Relaxed structures from a DFT study of an N vacancy near the interface of Si3N4 on Si(001)

They can include metastable forms and reference structures, such as a clean host or a free molecule. Learned potentials proposed many of the starting structures, and made any amorphous part.

A periodic cell (H18N71Si163, charge -1), relaxed in r2SCAN:
252
Lattice="11.5491 0 0 0 11.5491 0 0.5542 0.4135 28.1478" pbc="T T T"
N 6.83 3.56 0.014
Si 6.566 8.988 0.02
N 11.381 5.065 0.074
N 6.548 10.676 0.11
H 0.036 6.046 0.229
N 4.143 0.271 0.548
N 4.008 3.99 0.458
Si 9.708 0.482 0.792
Si 9.743 8.497 0.921
Si 9.916 4.553 0.961
Si 2.445 3.502 1.122
Si 5.614 3.825 1.202
Si 2.531 11.562 1.2
Si 2.814 7.728 1.325
Si 5.626 11.44 1.394
Si 5.218 7.847 1.529
Si 9.964 2.369 2.224
Si 2.109 5.667 2.351
Si 9.764 6.383 2.361
Si 5.879 5.814 2.509
Si 2.158 9.657 2.544
Si 9.642 10.201 2.471
Si 5.978 1.931 2.567
Si 2.252 1.827 2.683
Si 5.711 9.689 2.912
Si 8.026 2.138 3.728
Si 0.164 6.02 3.712
Si 0.194 2.12 3.8
Si 7.875 6.018 3.774
Si 0.101 9.857 3.766
Si 3.959 5.741 3.89
Si 7.827 9.818 3.937
Si 4.131 1.909 4.047
Si 3.832 9.713 4.202
Si 7.928 4.038 5.139
Si 0.173 4.064 5.14
Si 0.16 7.889 5.145
Si 0.166 0.185 5.207
Si 7.894 0.229 5.23
Si 7.849 7.852 5.239
Si 4.045 3.89 5.313
Si 3.939 7.671 5.304
Si 4.001 0.09 5.488
Si 9.809 0.117 6.619
Si 2.065 3.966 6.588
Si 6.017 3.962 6.589
Si 9.82 3.984 6.563
Si 2.018 7.785 6.612
Si 5.92 7.779 6.591
Si 9.805 7.801 6.562
Si 2.017 0.141 6.702
Si 6.009 0.123 6.691
Si 2.05 2.077 8.019
Si 5.981 2.064 8.019
Si 9.81 2.057 7.979
Si 2.059 5.871 7.972
Si 5.963 5.874 7.967
Si 9.812 5.889 7.962
Si 2.068 9.692 7.981
Si 5.963 9.679 7.978
Si 9.806 9.695 7.972
Si 4.014 2.047 9.349
Si 4.011 5.874 9.307
Si 7.877 5.87 9.331
Si 7.873 9.629 9.349
Si 4.015 9.669 9.318
Si 7.898 2.019 9.392
Si 11.709 2.043 9.401
Si 11.723 5.853 9.359
Si 11.727 9.648 9.37
Si 4.012 11.595 10.64
Si 4.012 3.985 10.708
Si 7.884 3.984 10.73
Si 4.019 7.75 10.735
Si 7.856 11.559 10.68
Si 11.747 11.595 10.679
Si 11.741 3.976 10.765
Si 7.873 7.727 10.782
Si 11.749 7.725 10.785
Si 5.899 11.542 12.027
Si 9.81 11.507 11.986
Si 2.132 11.574 12.047
Si 2.135 3.978 12.137
Si 5.93 3.962 12.072
Si 9.812 3.999 12.092
Si 9.815 7.68 12.141
Si 2.14 7.712 12.182
Si 5.915 7.707 12.151
Si 9.754 1.946 13.177
Si 5.866 1.962 13.288
Si 2.15 1.972 13.354
Si 9.853 9.618 13.436
Si 5.898 9.646 13.488
Si 2.116 9.675 13.487
Si 5.929 5.794 13.595
Si 9.864 5.826 13.638
Si 2.185 5.819 13.674
Si 7.836 1.895 14.479
Si 11.661 1.909 14.466
Si 7.905 9.624 14.728
Si 4.044 1.991 14.776
Si 7.871 5.741 14.944
Si 11.757 9.587 14.87
Si 3.981 9.667 14.948
Si 11.824 5.821 15.087
Si 4.102 5.744 15.176
Si 7.879 11.637 15.926
Si 11.595 11.663 15.935
Si 7.862 3.612 16.003
Si 11.657 3.619 15.997
Si 8.008 7.761 16.181
Si 4.027 11.683 16.195
Si 4.056 3.633 16.505
Si 0.462 7.818 16.532
Si 4.328 7.816 16.458
H 9.803 9.727 17.148
Si 9.706 0.609 17.292
Si 9.745 3.083 17.274
Si 1.918 11.749 17.297
Si 1.844 3.057 17.447
Si 9.884 8.255 17.434
Si 6.082 11.653 17.417
Si 6.2 3.17 17.637
Si 6.289 8.451 17.575
N 3.61 7.766 18.117
N 6.252 10.097 18.199
N 1.852 10.332 18.221
Si 2.156 8.627 18.304
N 1.612 1.537 18.4
N 6.303 1.518 18.467
N 9.634 3.939 18.714
N 6.659 4.311 18.896
N 6.141 7.443 18.986
H 6.935 10.138 18.97
Si 0.966 4.178 19.175
H 6.933 6.885 19.271
N 4.211 5.286 19.378
Si 4.556 6.975 19.407
Si 9.917 11.191 19.49
Si 8.251 4.067 19.578
H 11.068 7.189 19.604
Si 9.794 8.734 19.733
N 11.098 9.914 19.768
Si 1.21 10.272 19.855
Si 0.784 1.438 19.991
H 10.085 1.831 20.086
N 2.094 8.88 20.067
N 10.663 0.997 20.178
Si 6.424 1.747 20.214
Si 5.463 4.389 20.166
Si 2.722 5.032 20.241
Si 11.817 6.041 20.195
N 8.685 10.149 20.159
N 0.623 3.055 20.482
N 7.816 2.658 20.62
N 5.12 2.805 20.675
N 1.826 6.464 20.655
N 1.561 11.643 20.85
H 3.925 10.243 20.947
N 8.411 5.096 21.016
N 4.213 7.296 21.139
N 9.118 7.837 21.066
H 6.076 8.788 21.054
Si 2.599 7.844 21.273
N 5.991 0.668 21.525
N 10.963 5.381 21.522
H 6.638 5.85 21.609
Si 8.261 9.312 21.638
N 5.85 5.22 21.66
Si 11.273 3.657 21.833
N 3.233 4.553 21.833
Si 9.457 6.247 21.752
N 6.548 9.324 21.78
Si 8.325 3.652 21.924
N 3.968 10.547 21.919
Si 4.907 1.926 22.145
Si 4.374 5.859 22.216
Si 2.655 11.645 22.224
N 3.194 1.73 22.335
N 9.847 2.899 22.281
Si 5.669 10.7 22.306
H 11.455 8.958 22.505
Si 2.537 3.274 22.769
H 11 11.663 22.772
N 2.31 8.311 22.852
N 11.226 8.086 22.972
N 0.84 3.202 23.069
N 8.91 9.636 23.256
N 9.196 6.532 23.469
N 8.038 3.881 23.651
N 8.241 1.053 23.844
N 5.445 2.156 23.815
Si 9.174 2.507 23.806
Si 1.095 7.579 23.762
Si 9.764 8.173 23.824
N 2.095 11.005 23.779
N 10.876 11.592 23.782
N 4.233 6.102 23.924
N 1.4 5.95 23.987
N 6.046 10.947 24.01
Si 2.659 9.389 24.142
H 4.407 8.006 24.185
Si 9.211 11.172 24.169
H 0.596 5.412 24.282
Si 6.601 1.005 24.438
N 3.052 3.654 24.356
Si 8.373 5.369 24.488
N 4.273 8.934 24.582
Si 0.489 2.895 24.712
Si 2.817 5.34 24.716
Si 0.782 11.658 24.742
N 7.032 6.334 24.929
N 10.339 2.611 24.974
Si 4.436 2.898 25.049
Si 5.474 5.737 25.043
N 1.407 8.566 25.165
Si 5.525 9.854 25.241
N 1.281 1.61 25.473
N 10.108 8.484 25.53
N 5.198 4.233 25.794
N 11.969 4.221 25.807
N 8.802 10.916 25.85
N 9.104 4.9 26.011
N 11.89 10.806 26.109
N 6.574 1.094 26.192
Si 10.351 3.783 26.187
Si 11.688 9.12 26.175
N 3.911 1.805 26.283
N 6.99 8.893 26.273
Si 8.826 9.298 26.336
N 2.795 5.459 26.469
Si 6.777 7.131 26.466
N 4.739 10.643 26.5
N 5.185 6.611 26.605
Si 2.284 1.797 26.891
H 4.001 10.116 26.947
Si 7.991 0.451 27.027
Si 5.023 0.705 26.97
Si 1.404 4.662 27.107
Si 4.412 5.154 27.076
H 10.371 3.276 27.562
Si 8.572 5.095 27.671
N 7.809 6.615 27.699
Si 11.995 11.129 27.79
N 9.025 1.38 27.911
N 2.037 3.26 27.89
H 2.982 8.3 28.041
N 8.854 9.052 28.044
N 11.623 9.293 27.963
N 2.023 11.957 27.953
H 7.724 3.006 28.104
H 8.413 7.333 28.083

A periodic cell (H18N71Si163, charge -1), relaxed in r2SCAN:
252
Lattice="11.5491 0 0 0 11.5491 0 0.5542 0.4135 28.1478" pbc="T T T"
N 6.827 3.549 0.008
Si 6.548 8.978 0.011
N 11.372 5.054 0.058
N 6.532 10.666 0.096
H 0.045 6.028 0.226
N 4.003 3.991 0.438
N 4.135 0.248 0.531
Si 9.703 0.47 0.779
Si 9.737 8.481 0.91
Si 9.908 4.553 0.957
Si 2.447 3.496 1.114
Si 5.607 3.822 1.191
Si 2.527 11.549 1.197
Si 2.81 7.726 1.332
Si 5.619 11.435 1.383
Si 5.213 7.843 1.532
Si 9.963 2.363 2.215
Si 2.111 5.664 2.356
Si 9.766 6.38 2.361
Si 5.878 5.81 2.508
Si 9.646 10.192 2.461
Si 5.973 1.93 2.559
Si 2.16 9.655 2.554
Si 2.257 1.824 2.678
Si 5.715 9.69 2.908
Si 8.025 2.139 3.723
Si 0.168 6.025 3.716
Si 0.197 2.125 3.794
Si 7.876 6.02 3.775
Si 0.103 9.86 3.769
Si 3.964 5.745 3.895
Si 7.833 9.821 3.935
Si 4.134 1.913 4.048
Si 3.842 9.718 4.206
Si 7.936 4.041 5.14
Si 0.18 4.069 5.143
Si 0.173 0.193 5.207
Si 7.903 0.234 5.231
Si 0.168 7.895 5.152
Si 7.858 7.858 5.242
Si 4.055 3.895 5.318
Si 3.951 7.678 5.313
Si 4.011 0.097 5.493
Si 9.819 0.131 6.623
Si 2.074 3.977 6.593
Si 6.029 3.973 6.596
Si 9.829 3.995 6.568
Si 2.029 7.797 6.62
Si 5.935 7.79 6.602
Si 9.813 7.813 6.571
Si 6.021 0.135 6.698
Si 2.027 0.153 6.705
Si 2.065 2.09 8.025
Si 5.997 2.078 8.028
Si 9.824 2.071 7.987
Si 2.074 5.883 7.98
Si 5.981 5.886 7.98
Si 9.826 5.902 7.973
Si 2.085 9.708 7.989
Si 5.983 9.694 7.989
Si 9.823 9.713 7.982
Si 4.027 5.891 9.317
Si 4.034 9.688 9.328
Si 7.915 2.042 9.404
Si 4.03 2.066 9.357
Si 11.726 2.063 9.41
Si 0.191 5.87 9.371
Si 7.896 5.891 9.351
Si 0.198 9.669 9.382
Si 7.895 9.66 9.366
Si 4.035 11.616 10.65
Si 4.031 4.005 10.72
Si 4.038 7.769 10.746
Si 0.223 11.619 10.691
Si 7.88 11.593 10.704
Si 0.217 3.995 10.78
Si 7.909 4.001 10.751
Si 0.225 7.747 10.796
Si 7.899 7.758 10.797
Si 9.842 11.549 12.008
Si 5.916 11.581 12.049
Si 5.949 3.987 12.086
Si 9.842 4.02 12.114
Si 2.159 11.606 12.06
Si 2.158 4.003 12.158
Si 2.163 7.733 12.204
Si 5.936 7.741 12.16
Si 9.846 7.714 12.157
Si 9.822 1.978 13.224
Si 5.87 1.999 13.323
Si 2.202 1.998 13.376
Si 2.137 9.709 13.495
Si 5.903 9.682 13.502
Si 9.881 9.658 13.451
Si 5.949 5.828 13.597
Si 2.221 5.84 13.703
Si 9.905 5.857 13.651
Si 7.87 1.906 14.472
Si 11.742 1.971 14.524
Si 7.919 9.638 14.725
Si 4.059 2.075 14.841
Si 7.902 5.776 14.933
Si 11.786 9.653 14.887
Si 3.984 9.731 14.973
Si 0.303 5.843 15.115
Si 4.152 5.768 15.198
Si 7.889 11.646 15.918
Si 7.898 3.639 15.979
Si 11.672 11.716 15.992
Si 11.847 3.662 16.108
Si 8.006 7.782 16.19
Si 4.028 11.754 16.238
Si 4.32 7.86 16.446
Si 0.463 7.875 16.521
Si 4.069 3.707 16.601
Si 9.795 3.006 17.13
H 9.784 9.752 17.174
Si 9.721 0.581 17.283
Si 1.96 0.33 17.421
Si 9.883 8.276 17.441
Si 6.098 11.669 17.414
Si 6.252 3.185 17.599
Si 6.273 8.473 17.573
Si 1.825 3.358 17.944
N 3.574 7.782 18.096
N 6.265 10.116 18.203
Si 2.122 8.665 18.279
N 1.917 10.407 18.305
N 6.362 1.532 18.457
N 1.624 1.657 18.551
N 9.719 3.842 18.694
N 6.761 4.319 18.869
N 6.103 7.445 18.971
H 6.958 10.155 18.965
Si 11.427 4.103 19.054
H 6.894 6.874 19.236
N 4.265 5.229 19.297
Si 4.512 6.937 19.349
Si 9.899 11.219 19.51
Si 8.294 4.044 19.6
Si 9.783 8.752 19.738
N 11.073 9.947 19.75
H 11.091 7.286 19.786
Si 1.185 10.273 19.886
Si 2.719 4.742 19.982
N 1.932 8.777 20.048
Si 0.739 1.502 20.077
Si 5.526 4.397 20.117
N 10.627 1.01 20.249
Si 6.457 1.739 20.198
Si 11.735 6.001 20.2
N 8.668 10.17 20.166
H 9.995 1.8 20.323
N 1.833 6.237 20.338
N 0.464 3.177 20.498
N 7.866 2.65 20.619
N 5.177 2.82 20.66
N 1.506 11.648 20.898
N 8.489 5.088 20.992
H 6.086 8.807 20.983
H 3.868 10.09 20.985
N 4.134 7.226 21.066
N 9.087 7.853 21.066
Si 2.491 7.659 21.153
N 5.992 0.658 21.499
N 5.855 5.233 21.617
H 6.55 5.967 21.575
Si 8.239 9.322 21.636
N 3.179 4.478 21.714
N 10.999 5.462 21.67
Si 9.465 6.29 21.788
N 6.525 9.307 21.756
Si 8.329 3.67 21.944
Si 11.265 3.722 21.937
N 3.953 10.52 21.904
Si 4.918 1.924 22.117
Si 4.308 5.791 22.127
Si 2.649 11.624 22.212
N 3.204 1.707 22.299
N 9.841 2.928 22.327
Si 5.651 10.687 22.274
H 11.428 8.948 22.505
Si 2.536 3.243 22.742
N 2.255 8.191 22.757
H 10.992 11.651 22.769
N 11.178 8.078 22.964
N 0.844 3.147 23.084
N 8.88 9.644 23.257
N 9.144 6.553 23.483
N 8.005 3.887 23.657
Si 1.047 7.523 23.729
N 2.086 10.954 23.747
N 8.226 1.046 23.837
N 5.442 2.141 23.794
Si 9.143 2.506 23.83
Si 9.729 8.185 23.832
N 10.871 11.578 23.779
N 4.204 6.049 23.851
N 1.358 5.897 23.982
Si 2.639 9.315 24.036
N 6.024 10.931 23.981
H 4.421 7.976 24.103
Si 9.205 11.169 24.169
N 3.06 3.632 24.318
Si 6.585 0.982 24.423
H 0.579 5.381 24.376
Si 8.342 5.376 24.495
N 4.256 8.896 24.507
Si 12.02 2.848 24.725
Si 2.8 5.311 24.686
Si 0.788 11.618 24.725
N 6.996 6.33 24.915
N 10.315 2.584 24.994
Si 4.435 2.882 25.031
Si 5.438 5.729 24.999
N 1.388 8.529 25.105
Si 5.486 9.832 25.2
N 1.283 1.572 25.465
N 10.093 8.476 25.527
N 5.187 4.226 25.77
N 11.956 4.182 25.809
N 8.797 10.908 25.848
N 9.093 4.902 26.004
N 11.906 10.771 26.095
N 6.559 1.069 26.174
Si 10.331 3.773 26.19
Si 11.691 9.09 26.152
N 3.906 1.791 26.268
N 6.972 8.884 26.261
Si 8.812 9.289 26.335
N 2.779 5.429 26.439
Si 6.739 7.125 26.448
N 4.704 10.618 26.463
N 5.14 6.613 26.562
Si 2.283 1.775 26.887
H 3.959 10.099 26.908
Si 7.979 0.44 27.02
Si 5.009 0.676 26.952
Si 1.397 4.639 27.101
Si 4.398 5.145 27.05
H 10.337 3.281 27.57
Si 8.558 5.097 27.667
N 7.768 6.603 27.683
Si 11.991 11.103 27.775
N 9.012 1.368 27.907
N 2.035 3.242 27.884
N 11.616 9.267 27.946
H 2.976 8.301 28.049
N 8.838 9.036 28.041
N 2.018 11.939 27.95
H 7.729 2.997 28.111
H 8.361 7.328 28.075

A periodic cell (H18N71Si163, net moment 1 μB), relaxed in r2SCAN:
252
Lattice="11.5491 0 0 0 11.5491 0 0.5542 0.4135 28.1478" pbc="T T T"
N 6.819 3.526 0
Si 6.539 8.95 0
N 11.363 5.028 0.052
N 6.527 10.638 0.087
H 0.039 6.004 0.209
N 4 3.986 0.419
N 4.134 0.229 0.521
Si 9.7 0.447 0.769
Si 9.728 8.453 0.903
Si 9.9 4.539 0.959
Si 2.45 3.484 1.108
Si 5.602 3.813 1.183
Si 2.527 11.534 1.196
Si 2.815 7.723 1.342
Si 5.62 11.42 1.374
Si 5.215 7.835 1.541
Si 9.961 2.349 2.211
Si 2.118 5.663 2.363
Si 9.768 6.37 2.365
Si 5.881 5.802 2.511
Si 9.648 10.176 2.452
Si 5.971 1.922 2.555
Si 2.169 9.652 2.568
Si 2.264 1.817 2.677
Si 5.722 9.688 2.911
Si 8.025 2.144 3.724
Si 0.175 6.034 3.722
Si 0.202 2.132 3.792
Si 7.878 6.027 3.785
Si 0.107 9.867 3.771
Si 3.973 5.755 3.907
Si 7.84 9.829 3.94
Si 4.14 1.919 4.052
Si 3.854 9.728 4.218
Si 7.945 4.049 5.147
Si 0.19 4.078 5.146
Si 0.182 0.204 5.211
Si 7.912 0.245 5.238
Si 0.179 7.909 5.161
Si 4.066 3.905 5.328
Si 3.969 7.694 5.333
Si 7.867 7.871 5.255
Si 4.025 0.109 5.505
Si 9.831 0.152 6.632
Si 2.085 3.998 6.601
Si 6.04 3.996 6.609
Si 9.841 4.015 6.574
Si 2.043 7.823 6.635
Si 5.952 7.821 6.633
Si 9.826 7.836 6.583
Si 2.038 0.173 6.715
Si 6.035 0.159 6.715
Si 2.079 2.114 8.035
Si 6.014 2.106 8.046
Si 9.842 2.096 7.997
Si 2.091 5.908 7.991
Si 6 5.91 8.002
Si 9.843 5.924 7.98
Si 2.102 9.736 8.01
Si 6.005 9.733 8.03
Si 9.839 9.739 7.997
Si 4.042 5.927 9.335
Si 0.194 2.096 9.424
Si 4.042 2.102 9.372
Si 7.939 2.082 9.419
Si 0.208 5.902 9.381
Si 7.923 5.925 9.369
Si 0.212 9.705 9.402
Si 4.047 9.735 9.364
Si 7.929 9.707 9.407
Si 4.05 4.04 10.738
Si 0.24 11.659 10.715
Si 4.047 11.672 10.691
Si 7.926 11.655 10.747
Si 0.239 4.031 10.793
Si 7.947 4.039 10.773
Si 0.24 7.779 10.81
Si 4.055 7.806 10.771
Si 7.924 7.791 10.822
Si 5.98 4.03 12.09
Si 9.881 4.073 12.149
Si 5.951 11.632 12.066
Si 9.891 11.643 12.075
Si 2.158 11.657 12.102
Si 2.175 4.044 12.177
Si 2.172 7.777 12.221
Si 5.959 7.777 12.183
Si 9.872 7.766 12.184
Si 5.949 2.055 13.336
Si 9.915 2.075 13.336
Si 2.201 2.058 13.427
Si 2.134 9.744 13.526
Si 5.926 9.73 13.508
Si 9.897 9.719 13.471
Si 5.983 5.855 13.615
Si 2.236 5.886 13.72
Si 9.933 5.913 13.685
Si 7.931 1.988 14.531
Si 11.815 2.104 14.722
Si 7.934 9.701 14.737
Si 4.113 2.069 14.808
Si 11.778 9.722 14.914
Si 7.93 5.815 14.964
Si 4.005 9.745 14.967
Si 4.168 5.803 15.2
Si 0.339 5.905 15.162
Si 7.922 11.707 15.943
Si 7.961 3.703 16.067
Si 11.677 11.765 16.064
Si 8.02 7.835 16.184
Si 4.069 11.763 16.217
Si 0.329 3.837 16.348
Si 4.361 7.884 16.445
Si 4.131 3.695 16.542
Si 0.508 7.777 16.759
H 9.838 9.855 17.086
Si 9.725 0.671 17.347
Si 9.842 3.14 17.329
Si 2.018 0.382 17.407
Si 9.879 8.393 17.409
Si 6.119 11.675 17.417
Si 6.255 3.183 17.619
Si 6.298 8.479 17.602
Si 2.121 3.379 17.946
N 3.606 7.817 18.085
N 6.288 10.129 18.216
Si 2.213 8.776 18.27
N 2 10.493 18.323
N 6.347 1.539 18.46
N 1.725 1.731 18.531
N 9.657 3.988 18.882
N 6.679 4.321 18.895
Si 0.505 6.479 18.926
N 6.091 7.44 18.99
H 6.979 10.18 18.981
N 4.214 5.218 19.277
Si 4.494 6.927 19.346
H 6.893 6.938 19.345
Si 9.909 11.25 19.529
Si 8.163 4.072 19.685
Si 11.078 4.565 19.712
H 11.121 7.41 19.694
Si 9.817 8.767 19.719
N 11.095 9.99 19.719
Si 2.64 4.786 19.937
Si 1.196 10.332 19.871
Si 0.772 1.576 20.012
N 1.956 8.838 20.024
Si 5.434 4.366 20.133
N 1.769 6.285 20.092
N 10.666 1.081 20.183
Si 6.407 1.721 20.204
H 10.026 1.868 20.181
N 8.703 10.186 20.198
N 0.506 3.253 20.443
N 7.797 2.64 20.649
N 5.1 2.78 20.647
H 6.091 8.803 20.928
N 1.502 11.71 20.869
N 4.061 7.206 21.044
N 9.092 7.821 21.006
H 3.833 10.065 20.972
N 8.326 5.086 21.081
Si 2.415 7.639 21.083
N 10.857 5.234 21.344
N 5.961 0.63 21.49
N 5.739 5.185 21.635
Si 8.239 9.288 21.62
N 3.045 4.511 21.659
H 6.51 5.838 21.652
Si 9.467 6.24 21.718
N 6.519 9.286 21.717
N 3.926 10.5 21.887
Si 8.289 3.626 21.989
Si 11.239 3.634 21.955
Si 4.892 1.89 22.122
Si 4.223 5.798 22.117
Si 2.629 11.621 22.197
N 3.182 1.701 22.3
N 9.806 2.856 22.33
Si 5.628 10.651 22.257
H 11.4 8.849 22.433
Si 2.502 3.233 22.721
N 2.204 8.133 22.706
H 10.98 11.604 22.763
N 11.147 7.986 22.903
N 0.818 3.085 23.084
N 8.868 9.576 23.248
N 9.196 6.457 23.443
N 7.984 3.815 23.693
Si 1.013 7.468 23.696
N 2.054 10.918 23.707
N 8.207 0.981 23.827
N 5.428 2.102 23.786
Si 9.124 2.434 23.845
N 4.154 6.041 23.839
Si 9.722 8.115 23.812
N 10.852 11.536 23.772
N 1.308 5.841 23.967
Si 2.605 9.274 23.982
N 5.997 10.89 23.963
H 4.37 7.924 24.126
Si 9.189 11.109 24.162
N 3.055 3.619 24.281
Si 6.567 0.934 24.415
H 0.549 5.358 24.444
Si 8.342 5.327 24.483
N 4.217 8.869 24.475
Si 11.999 2.796 24.735
Si 2.768 5.287 24.678
Si 0.775 11.577 24.713
N 6.992 6.3 24.872
N 10.298 2.536 25.005
Si 4.42 2.856 25.014
Si 5.422 5.707 24.962
N 1.356 8.49 25.056
Si 5.449 9.797 25.183
N 1.283 1.529 25.456
N 10.083 8.429 25.505
N 5.171 4.207 25.74
N 11.943 4.136 25.809
N 8.793 10.864 25.84
N 9.09 4.877 25.998
Si 11.68 9.048 26.134
N 11.911 10.728 26.083
N 6.552 1.029 26.161
Si 10.314 3.736 26.195
N 6.958 8.851 26.246
N 3.899 1.768 26.255
Si 8.802 9.244 26.322
N 2.758 5.402 26.425
Si 6.728 7.095 26.416
N 5.126 6.592 26.518
N 4.684 10.591 26.451
Si 5.001 0.648 26.941
Si 2.28 1.743 26.885
H 3.929 10.082 26.893
Si 7.975 0.404 27.01
Si 4.388 5.126 27.025
Si 1.384 4.605 27.101
H 10.319 3.258 27.578
Si 8.549 5.075 27.661
N 7.747 6.574 27.658
Si 11.989 11.067 27.765
N 9.011 1.337 27.89
N 2.035 3.214 27.881
N 11.606 9.229 27.93
N 2.016 11.909 27.948
N 8.829 8.999 28.028
H 7.72 2.973 28.11
H 8.333 7.303 28.055
H 2.978 8.302 28.059
